Relaxed structures: Be3ZnSe4

Hydrostatic pressure was applied to Be3ZnSe4. The atoms and the lattice relaxed at each pressure.

Be3ZnSe4 (P-43m), relaxed in r2SCAN (VASP):
{"group": "P-43m", "cell": {"a": 5.296}, "sites": [["Be", "3c", 0, 0.5, 0.5], ["Se", "4e", 0.2619, 0.2619, 0.2619], ["Zn", "1a", 0, 0, 0]]}

Be3ZnSe4 (P-43m), relaxed in LDA (GPAW):
{"group": "P-43m", "cell": {"a": 5.211}, "sites": [["Be", "3c", 0, 0.5, 0.5], ["Se", "4e", 0.2617, 0.2617, 0.2617], ["Zn", "1a", 0, 0, 0]]}

Be3ZnSe4 (P-43m), at 4 GPa, relaxed in r2SCAN (VASP):
{"group": "P-43m", "cell": {"a": 5.213}, "sites": [["Be", "3c", 0, 0.5, 0.5], ["Se", "4e", 0.2622, 0.2622, 0.2622], ["Zn", "1a", 0, 0, 0]]}

Be3ZnSe4 (P-43m), at 4 GPa, relaxed in PBEsol (VASP):
{"group": "P-43m", "cell": {"a": 5.182}, "sites": [["Be", "3c", 0, 0.5, 0.5], ["Se", "4e", 0.2627, 0.2627, 0.2627], ["Zn", "1a", 0, 0, 0]]}

Be3ZnSe4 (P-43m), at 4 GPa, relaxed in LDA (GPAW):
{"group": "P-43m", "cell": {"a": 5.133}, "sites": [["Be", "3c", 0, 0.5, 0.5], ["Se", "4e", 0.2622, 0.2622, 0.2622], ["Zn", "1a", 0, 0, 0]]}

Be3ZnSe4 (P-43m), at 8 GPa, relaxed in r2SCAN (VASP):
{"group": "P-43m", "cell": {"a": 5.143}, "sites": [["Be", "3c", 0, 0.5, 0.5], ["Se", "4e", 0.2626, 0.2626, 0.2626], ["Zn", "1a", 0, 0, 0]]}

Be3ZnSe4 (P-43m), at 8 GPa, relaxed in PBEsol (VASP):
{"group": "P-43m", "cell": {"a": 5.112}, "sites": [["Be", "3c", 0, 0.5, 0.5], ["Se", "4e", 0.2631, 0.2631, 0.2631], ["Zn", "1a", 0, 0, 0]]}

Be3ZnSe4 (P-43m), at 8 GPa, relaxed in LDA (GPAW):
{"group": "P-43m", "cell": {"a": 5.068}, "sites": [["Be", "3c", 0, 0.5, 0.5], ["Se", "4e", 0.2625, 0.2625, 0.2625], ["Zn", "1a", 0, 0, 0]]}

Be3ZnSe4 (P-43m), at 12 GPa, relaxed in r2SCAN (VASP):
{"group": "P-43m", "cell": {"a": 5.083}, "sites": [["Be", "3c", 0, 0.5, 0.5], ["Se", "4e", 0.2629, 0.2629, 0.2629], ["Zn", "1a", 0, 0, 0]]}

Be3ZnSe4 (P-43m), at 12 GPa, relaxed in PBEsol (VASP):
{"group": "P-43m", "cell": {"a": 5.053}, "sites": [["Be", "3c", 0, 0.5, 0.5], ["Se", "4e", 0.2635, 0.2635, 0.2635], ["Zn", "1a", 0, 0, 0]]}

Be3ZnSe4 (P-43m), at 12 GPa, relaxed in LDA (GPAW):
{"group": "P-43m", "cell": {"a": 5.012}, "sites": [["Be", "3c", 0, 0.5, 0.5], ["Se", "4e", 0.2629, 0.2629, 0.2629], ["Zn", "1a", 0, 0, 0]]}
